Relaxed structures from a DFT study of gaseous AlCl(OH); name: chloro(hydroxo)aluminium

They can include metastable forms and fragments. An ion may have rearranged or come apart. Learned potentials proposed many of the starting structures.

The neutral form of AlCl(OH) (1 Al, 1 Cl, 1 H and 1 O atoms, doublet), relaxed in ωB97X-D3(BJ):
4
pbc="F F F"
Al 0.346 0.211 -0.685
Cl -0.876 -0.952 -1.941
O 0.019 0.13 0.98
H 0.511 0.612 1.645

The cation of AlCl(OH) (1 Al, 1 Cl, 1 H and 1 O atoms, charge +1, singlet), relaxed in ωB97X-D3(BJ):
4
pbc="F F F"
Al -0.145 -0.16 -0.49
Cl -0.677 -0.781 -2.308
O 0.282 0.32 0.965
H 0.54 0.621 1.834

The anion of AlCl(OH) (1 Al, 1 Cl, 1 H and 1 O atoms, charge -1, singlet), relaxed in ωB97X-D3(BJ):
4
pbc="F F F"
Al 0.225 -0.83 -0.87
Cl -1.296 -1.094 0.898
O 0.754 0.798 -0.41
H 0.317 1.126 0.381
